Relaxed point defects in BP (F-43m)

Each is one defect in a periodic cell, named by the atoms that it adds and removes. Nearby atoms may have rearranged, and its site needn't be the most stable one. Unless it was free, the lattice is the bulk crystal's, which may come from another functional.

Ni in place of one B atom (B26NiP27, charge -3), loosely relaxed in r2SCAN:
54
Lattice="-6.8055 0 6.8055 0 6.8055 6.8055 -6.8055 6.8055 0" pbc="T T T"
B -4.538 2.269 2.274
B -9.062 6.78 2.283
P -3.395 3.411 3.402
P -5.67 5.682 3.387
P -7.929 7.942 3.387
B -9.074 4.537 4.549
B -4.536 4.55 4.55
B -6.8 6.812 4.547
B -9.064 9.073 4.55
P -5.662 3.395 5.676
P -7.937 5.676 5.673
P -3.38 5.68 5.674
P -10.223 7.949 5.676
P -5.662 7.949 5.677
P -7.932 10.227 5.673
Ni -6.759 0.04 6.778
B -6.798 4.539 6.818
B -9.076 6.814 6.818
B -4.526 6.81 6.819
B -6.802 9.083 6.819
B -11.311 9.113 6.854
B -9.066 11.345 6.851
P -7.927 3.385 7.94
P -10.23 5.685 7.94
P -5.662 5.675 7.95
P -7.938 7.949 7.949
P -3.375 7.941 7.942
P -10.189 10.229 7.93
P -5.671 10.235 7.941
P -12.421 8.003 7.997
P -7.937 12.471 7.966
B -9.059 4.554 9.072
B -11.332 6.847 9.101
B -6.799 6.812 9.093
B -13.571 9.087 9.098
B -9.071 9.085 9.097
B -11.331 11.348 9.098
B -6.831 11.35 9.088
P -7.934 5.678 10.231
P -10.201 7.927 10.22
P -5.666 7.946 10.23
P -12.489 10.217 10.218
P -7.917 10.212 10.215
P -10.203 12.501 10.214
B -9.08 6.852 11.348
B -6.839 9.089 11.349
B -13.57 11.33 11.349
B -11.333 13.575 11.345
B -11.331 9.087 11.357
P -7.974 7.992 12.444
P -12.431 12.43 12.44
P -10.202 10.215 12.502
B -9.068 9.08 13.589
B -11.34 11.345 13.589

Ni in place of one B atom (B63NiP64, charge -1), relaxed in r2SCAN:
128
Lattice="-9.074 0 9.074 0 9.074 9.074 -9.074 9.074 0" pbc="T T T"
B -2.225 0.01 2.23
B -4.545 6.808 2.262
P -3.403 3.4 3.398
P -5.674 5.669 3.399
P -7.931 7.944 3.399
P -10.196 10.218 3.396
B -4.541 4.53 4.536
B -6.806 6.805 4.538
B -2.27 6.806 4.535
B -9.071 9.072 4.534
B -11.344 11.334 4.535
B -9.072 13.61 4.537
P -5.679 3.397 5.673
P -7.94 5.671 5.667
P -3.405 5.669 5.667
P -10.207 7.942 5.666
P -5.667 7.944 5.667
P -12.482 10.207 5.672
P -7.938 10.209 5.667
P -10.21 12.473 5.667
B -6.813 4.532 6.811
B -9.075 6.804 6.803
B -4.533 6.806 6.806
B -11.346 9.068 6.805
B -6.804 9.072 6.804
B -13.627 11.328 6.812
B -9.075 11.335 6.803
B -11.35 13.596 6.802
B -6.804 13.603 6.799
B -9.071 15.82 6.761
P -7.951 3.397 7.941
P -10.211 5.673 7.936
P -5.669 5.672 7.936
P -12.485 7.94 7.939
P -7.938 7.94 7.936
P -3.39 7.949 7.928
P -10.211 10.206 7.937
P -5.667 10.208 7.935
P -12.486 12.471 7.938
P -7.937 12.47 7.934
P -10.21 14.725 7.926
P -14.773 10.201 7.954
Ni -9.002 0.095 9.003
B -9.078 4.537 9.075
B -4.529 4.543 9.074
B -11.347 6.804 9.072
B -6.803 6.804 9.072
B -13.625 9.067 9.076
B -9.075 9.07 9.072
B -4.529 9.072 9.069
B -11.349 11.335 9.073
B -6.803 11.336 9.071
B -15.873 11.363 9.093
B -9.074 13.596 9.07
B -6.789 15.829 9.062
B -11.323 15.876 9.063
P -10.209 3.4 10.205
P -12.483 5.672 10.205
P -7.94 5.674 10.206
P -14.767 7.941 10.206
P -10.212 7.94 10.206
P -5.666 7.943 10.201
P -12.485 10.205 10.206
P -7.939 10.206 10.205
P -3.388 10.216 10.189
P -14.737 12.492 10.208
P -10.21 12.471 10.204
P -5.666 12.473 10.204
P -12.468 14.748 10.198
P -7.932 14.724 10.205
P -10.164 16.963 10.194
P -16.952 10.287 10.344
B -11.342 4.536 11.337
B -6.802 4.546 11.345
B -9.077 6.804 11.341
B -4.526 6.809 11.333
B -11.348 9.07 11.341
B -6.804 9.07 11.341
B -13.612 11.343 11.343
B -9.075 11.337 11.342
B -4.532 11.332 11.336
B -11.339 13.613 11.337
B -6.805 13.595 11.343
B -9.064 15.863 11.34
B -15.854 9.094 11.38
B -18.126 11.395 11.388
P -10.213 5.672 12.476
P -12.485 7.942 12.476
P -7.943 7.941 12.474
P -14.731 10.205 12.491
P -10.211 10.206 12.473
P -5.672 10.209 12.474
P -17.013 12.503 12.496
P -12.475 12.479 12.47
P -7.94 12.472 12.478
P -10.2 14.745 12.47
P -14.737 14.753 12.472
P -12.46 17.017 12.459
B -6.808 6.801 13.606
B -13.612 9.086 13.607
B -9.08 9.068 13.612
B -4.536 9.074 13.606
B -15.875 11.344 13.611
B -11.345 11.343 13.604
B -6.815 11.329 13.617
B -13.609 13.612 13.607
B -9.078 13.618 13.598
B -11.336 15.881 13.6
P -10.214 7.94 14.748
P -12.493 10.206 14.722
P -14.743 12.475 14.743
P -10.212 12.499 14.722
P -17.016 14.72 14.719
P -12.476 14.753 14.737
P -14.758 17.009 14.749
P -7.961 10.207 14.756
B -11.375 9.097 15.84
B -9.101 11.377 15.849
B -6.844 9.064 15.903
B -13.61 11.342 15.874
B -11.347 13.618 15.871
B -13.615 15.876 15.878
P -10.318 10.29 16.92
P -12.493 12.499 17.009
P -14.732 14.725 17.011
P -17.017 16.852 16.983
B -11.375 11.383 18.119
B -13.615 13.61 18.14

Ni in place of one B atom (B63NiP64, charge +1), loosely relaxed in r2SCAN:
128
Lattice="-9.074 0 9.074 0 9.074 9.074 -9.074 9.074 0" pbc="T T T"
B -2.274 0.026 2.272
B -2.26 4.514 2.257
B -9.063 6.817 2.273
B -4.523 6.79 2.268
B -6.721 9.057 2.349
B -9.067 11.333 2.289
P -3.402 3.394 3.396
P -5.668 5.666 3.401
P -7.925 7.936 3.424
P -10.202 10.206 3.416
B -4.537 0.019 4.534
B -4.536 4.528 4.534
B -0.007 4.54 4.539
B -11.339 6.81 4.536
B -6.8 6.79 4.548
B -2.27 6.792 4.525
B -9.067 9.069 4.546
B -4.538 9.067 4.532
B -11.341 11.343 4.54
B -6.8 11.34 4.544
P -5.673 3.395 5.67
P -7.94 5.66 5.676
P -3.405 5.667 5.667
P -10.205 7.938 5.676
P -5.672 7.938 5.67
P -12.471 10.209 5.674
P -7.937 10.21 5.676
P -10.207 12.478 5.674
B -2.355 9.065 6.715
B -6.798 0.026 6.797
B -6.812 4.515 6.811
B -2.268 4.54 6.804
B -13.61 6.811 6.806
B -9.072 6.797 6.807
B -4.547 6.793 6.801
B -11.338 9.071 6.807
B -6.806 9.069 6.805
B -13.604 11.343 6.805
B -9.073 11.343 6.806
B -4.548 11.341 6.796
P -7.953 3.372 7.945
P -10.207 5.662 7.937
P -5.68 5.663 7.937
P -12.47 7.938 7.94
P -7.941 7.937 7.938
P -3.421 7.941 7.923
P -14.729 10.207 7.943
P -10.206 10.209 7.94
P -5.678 10.21 7.934
P -12.471 12.478 7.939
P -7.941 12.481 7.938
P -10.207 14.751 7.938
Ni -9.077 0.186 9.066
B -9.073 4.52 9.071
B -4.532 4.54 9.064
B -15.875 6.82 9.083
B -11.338 6.796 9.071
B -6.809 6.797 9.071
B -2.269 6.822 9.059
B -13.6 9.069 9.078
B -9.073 9.07 9.071
B -4.546 9.069 9.065
B -15.857 11.332 9.079
B -11.339 11.343 9.073
B -6.808 11.343 9.069
B -2.3 11.345 9.054
B -9.073 13.617 9.072
B -4.545 13.616 9.073
P -10.198 3.372 10.19
P -12.468 5.66 10.202
P -7.942 5.663 10.203
P -14.721 7.936 10.219
P -10.207 7.936 10.202
P -5.679 7.94 10.201
P -12.469 10.209 10.207
P -7.942 10.21 10.201
P -3.415 10.208 10.194
P -14.729 12.484 10.22
P -10.206 12.48 10.204
P -5.675 12.479 10.201
P -12.481 14.747 10.209
P -7.94 14.749 10.205
P -10.244 16.977 10.257
P -16.85 10.204 10.37
B -9.076 6.797 11.336
B -4.54 6.811 11.336
B -11.34 9.067 11.338
B -6.809 9.073 11.336
B -13.6 11.34 11.345
B -9.073 11.343 11.337
B -4.541 11.341 11.335
B -15.877 13.611 11.342
B -11.336 13.621 11.335
B -6.805 13.612 11.338
P -10.209 5.661 12.464
P -12.474 7.936 12.472
P -7.944 7.939 12.464
P -14.706 10.209 12.513
P -10.211 10.21 12.464
P -5.676 10.211 12.467
P -17 12.484 12.49
P -12.473 12.486 12.47
P -7.941 12.479 12.469
P -14.744 14.747 12.475
P -10.208 14.748 12.478
P -12.483 17.006 12.48
B -6.81 6.811 13.606
B -9.079 9.069 13.597
B -11.348 11.341 13.596
B -6.807 11.342 13.604
B -13.611 13.616 13.609
B -9.071 13.616 13.6
P -10.222 7.942 14.722
P -12.519 10.21 14.698
P -7.949 10.208 14.727
P -14.749 12.486 14.746
P -10.218 12.489 14.719
P -17.011 14.748 14.737
P -12.477 14.749 14.742
P -14.738 17.006 14.733
B -9.089 11.347 15.841
B -9.087 6.823 15.876
B -15.885 13.622 15.882
B -11.346 13.61 15.872
P -10.378 10.233 16.837
P -12.498 12.489 16.998
P -14.741 14.748 17.008
P -16.962 16.978 16.975

Ni in place of one B atom (B63NiP64, charge -2, atomic moments summing to 0.7 μB), relaxed in r2SCAN:
128
Lattice="-9.074 0 9.074 0 9.074 9.074 -9.074 9.074 0" pbc="T T T"
P -3.403 3.402 3.398
P -5.674 5.673 3.398
P -7.94 7.946 3.391
P -10.203 10.211 3.392
B -4.538 4.535 4.535
B -6.81 6.808 4.532
B -9.074 9.072 4.533
B -11.34 11.336 4.533
P -5.676 3.4 5.671
P -7.941 5.672 5.668
P -3.402 5.673 5.67
P -10.209 7.94 5.666
P -5.67 7.944 5.666
P -12.478 10.209 5.67
P -7.94 10.208 5.666
P -10.207 12.477 5.667
B -6.813 4.531 6.81
B -9.076 6.803 6.803
B -4.535 6.808 6.807
B -11.344 9.07 6.804
B -6.806 9.073 6.803
B -13.619 11.333 6.81
B -9.073 11.339 6.803
B -11.341 13.606 6.806
P -7.947 3.39 7.942
P -10.21 5.669 7.936
P -5.671 5.671 7.938
P -12.481 7.939 7.937
P -7.939 7.939 7.936
P -3.393 7.946 7.936
P -14.763 10.203 7.945
P -10.21 10.209 7.936
P -5.669 10.209 7.936
P -12.48 12.476 7.939
P -7.938 12.477 7.935
P -10.205 14.746 7.934
Ni -9.026 0.073 9.017
B -9.076 4.531 9.072
B -11.343 6.803 9.07
B -6.806 6.803 9.073
B -13.618 9.069 9.072
B -9.074 9.071 9.071
B -4.534 9.072 9.071
B -11.344 11.338 9.073
B -6.805 11.338 9.07
B -15.866 11.358 9.097
B -13.603 13.615 9.078
B -9.073 13.606 9.071
B -11.341 15.873 9.082
P -10.207 3.392 10.203
P -12.479 5.672 10.204
P -7.941 5.669 10.204
P -14.763 7.943 10.202
P -10.21 7.939 10.206
P -5.669 7.94 10.204
P -12.481 10.207 10.205
P -7.939 10.209 10.206
P -3.395 10.211 10.198
P -14.736 12.488 10.197
P -10.209 12.477 10.205
P -5.671 12.477 10.203
P -12.475 14.747 10.195
P -7.938 14.746 10.201
P -10.214 16.982 10.218
P -16.948 10.277 10.309
B -11.338 4.533 11.335
B -6.804 4.535 11.341
B -13.616 6.81 11.335
B -9.073 6.803 11.34
B -4.532 6.803 11.337
B -11.343 9.073 11.34
B -6.806 9.07 11.34
B -13.613 11.341 11.34
B -9.076 11.338 11.34
B -4.535 11.335 11.336
B -11.342 13.612 11.338
B -6.809 13.606 11.337
B -9.085 15.869 11.342
B -11.337 18.134 11.335
B -15.858 9.094 11.368
B -18.125 11.372 11.374
P -10.207 5.672 12.475
P -12.48 7.944 12.475
P -7.94 7.939 12.476
P -14.734 10.201 12.485
P -10.21 10.208 12.477
P -5.672 10.208 12.474
P -17.022 12.493 12.487
P -12.476 12.477 12.469
P -7.942 12.476 12.475
P -14.744 14.747 12.469
P -10.199 14.745 12.473
P -12.473 17.02 12.47
B -11.339 6.809 13.611
B -13.612 9.087 13.607
B -9.075 9.07 13.612
B -15.878 11.341 13.607
B -11.346 11.343 13.607
B -6.813 11.333 13.614
B -18.139 13.609 13.611
B -13.61 13.609 13.606
B -9.081 13.615 13.6
B -15.877 15.873 13.606
B -11.34 15.877 13.604
B -13.606 18.143 13.604
P -12.49 10.203 14.729
P -14.746 12.475 14.741
P -10.204 12.491 14.729
P -17.02 14.732 14.728
P -12.475 14.748 14.739
P -14.739 17.017 14.735
P -10.206 7.942 14.755
P -7.948 10.204 14.756
B -11.371 9.095 15.851
B -13.611 11.342 15.874
B -9.101 11.361 15.857
B -15.877 13.607 15.874
B -11.345 13.61 15.874
B -18.128 15.842 15.851
B -13.611 15.873 15.875
B -15.875 18.121 15.869
P -10.309 10.281 16.937
P -12.491 12.493 17.017
P -14.731 14.731 17.017
P -16.97 16.909 16.964
B -11.376 11.371 18.12
B -13.614 13.609 18.137
B -15.857 15.842 18.125

Ni in place of one B atom (B63NiP64, atomic moments summing to 0.7 μB), relaxed in r2SCAN:
128
Lattice="-9.074 0 9.074 0 9.074 9.074 -9.074 9.074 0" pbc="T T T"
B -6.8 6.795 0.003
B -2.25 0.014 2.244
P -3.399 3.396 3.392
P -5.67 5.667 3.398
P -7.93 7.94 3.403
P -10.194 10.209 3.395
B -4.538 0.009 4.53
B -4.536 4.527 4.53
B -6.805 6.798 4.536
B -9.069 9.069 4.533
B -11.338 11.335 4.528
P -5.675 3.397 5.667
P -7.941 5.667 5.667
P -3.404 5.667 5.663
P -10.206 7.94 5.666
P -5.67 7.94 5.663
P -12.475 10.208 5.667
P -7.938 10.209 5.666
P -10.207 12.474 5.663
B -6.826 0.016 6.818
B -4.539 2.262 6.802
B -6.811 4.526 6.804
B -2.271 4.527 6.797
B -9.073 6.801 6.8
B -4.541 6.799 6.798
B -0.01 6.798 6.796
B -11.341 9.07 6.801
B -6.805 9.07 6.799
B -9.073 11.339 6.799
P -7.949 3.387 7.938
P -10.208 5.669 7.933
P -5.674 5.667 7.933
P -12.476 7.94 7.937
P -7.94 7.938 7.933
P -3.407 7.942 7.922
P -14.746 10.209 7.946
P -10.208 10.208 7.935
P -5.673 10.209 7.93
P -12.479 12.474 7.935
P -7.94 12.475 7.933
P -10.212 14.733 7.93
Ni -9.088 0.148 9.065
B -9.074 4.53 9.067
B -4.53 4.541 9.066
B -11.342 6.8 9.069
B -6.806 6.801 9.067
B -2.274 6.795 9.059
B -13.609 9.069 9.073
B -9.074 9.07 9.068
B -4.538 9.069 9.061
B -11.343 11.339 9.069
B -6.805 11.339 9.067
B -15.852 11.361 9.084
B -9.074 13.606 9.068
P -10.202 3.387 10.192
P -12.475 5.666 10.201
P -7.941 5.669 10.201
P -14.739 7.94 10.212
P -10.209 7.938 10.202
P -5.673 7.941 10.198
P -12.476 10.209 10.204
P -7.941 10.208 10.201
P -3.4 10.21 10.185
P -14.729 12.493 10.208
P -10.209 12.475 10.202
P -5.67 12.474 10.199
P -12.481 14.742 10.2
P -7.937 14.733 10.206
P -10.22 16.932 10.225
P -16.874 10.251 10.339
B -11.336 4.525 11.33
B -6.802 4.542 11.34
B -13.606 6.798 11.337
B -9.075 6.8 11.335
B -4.535 6.807 11.332
B -11.343 9.07 11.336
B -6.806 9.07 11.334
B -13.606 11.343 11.341
B -9.075 11.339 11.336
B -4.534 11.335 11.331
B -11.34 13.615 11.334
B -6.803 13.601 11.338
B -9.067 15.865 11.347
B -15.817 9.075 11.399
B -18.131 11.361 11.363
P -10.209 5.667 12.467
P -12.479 7.94 12.471
P -7.944 7.941 12.468
P -14.717 10.207 12.499
P -10.211 10.209 12.468
P -5.674 10.209 12.467
P -17.008 12.493 12.487
P -12.475 12.482 12.468
P -7.942 12.475 12.471
P -10.205 14.741 12.475
P -14.745 14.752 12.472
P -12.472 17.009 12.465
B -9.075 4.541 13.612
B -11.343 6.798 13.6
B -6.811 6.808 13.607
B -13.612 9.077 13.603
B -9.079 9.07 13.602
B -15.875 11.343 13.61
B -11.347 11.344 13.598
B -6.81 11.336 13.606
B -13.612 13.615 13.604
B -9.076 13.616 13.596
B -11.338 15.881 13.602
P -10.219 7.942 14.732
P -12.508 10.208 14.707
P -7.956 10.211 14.739
P -14.749 12.483 14.741
P -10.214 12.498 14.717
P -17.018 14.743 14.736
P -12.479 14.752 14.737
P -14.751 17.01 14.743
B -11.406 9.079 15.808
B -9.096 11.369 15.836
B -13.617 11.344 15.868
B -15.883 13.616 15.876
B -11.347 13.617 15.868
B -13.615 15.882 15.878
P -10.351 10.271 16.855
P -12.497 12.497 17
P -14.743 14.743 17.01
P -16.996 16.941 16.996
B -11.374 11.367 18.12
B -13.62 13.617 18.141
